Relaxed structures: P-4m2 Ga2AsP(112) [zincblende (110)] on P-4m2 Si3Ge(112) [diamond structure (110)]

1 cell of Ga2AsP(112) on 1 of Si3Ge(112), with [1-10] along [1-10]; the film is strained by −1.1% and −1.1% in the plane and +0.7% along its normal. The learned potential PET-MAD placed the film on the substrate, for up to three pairs of terminations. DFT then relaxed up to 6 Å on each side of the interface, with the rest of the substrate held and the rest of the film rigid, and the same atoms of each slab alone.

The strained slab of P-4m2 Ga2AsP(112) [zincblende (110)] alone (12 As, 24 Ga and 12 P atoms), relaxed in r2SCAN+rVV10:
48
Lattice="5.4703 0 0 0 7.7543 0 0 0 35.84" pbc="T T F"
As 3.156 1.927 6.764
P 3.103 5.726 6.883
Ga 1.913 3.841 7.498
Ga 2.021 7.686 7.459
Ga 4.312 5.726 8.922
Ga 4.265 1.93 8.975
As 0.213 7.718 9.033
P 0.205 3.816 9.072
P 2.962 1.886 10.985
Ga 1.595 3.801 10.998
As 2.981 5.777 10.987
Ga 1.569 7.739 11.061
Ga 4.305 1.867 12.941
As 0.225 3.829 12.982
Ga 4.304 5.792 13.024
P 0.207 7.706 12.983
Ga 1.57 7.692 14.917
As 2.96 1.901 14.958
Ga 1.568 3.863 14.999
P 2.942 5.778 14.958
P 0.207 3.849 16.934
Ga 4.305 5.764 16.892
As 0.225 7.726 16.933
Ga 4.304 1.934 16.975
P 2.942 1.92 18.909
Ga 1.57 3.835 18.868
As 2.96 5.798 18.909
Ga 1.568 0.006 18.95
Ga 4.305 1.906 20.843
As 0.225 3.869 20.884
Ga 4.304 5.831 20.926
P 0.207 7.746 20.885
Ga 1.57 7.732 22.819
As 2.96 1.94 22.86
Ga 1.568 3.903 22.901
P 2.942 5.817 22.86
As 0.247 0 24.845
Ga 4.332 1.975 24.841
Ga 4.308 5.793 24.785
P 0.232 3.89 24.856
P 2.95 1.96 26.768
As 2.951 5.818 26.803
Ga 1.583 0.054 26.905
Ga 1.547 3.849 26.868
Ga 4.659 1.934 28.347
Ga 4.75 5.851 28.383
P 0.38 0.048 28.945
As 0.418 3.857 29.066
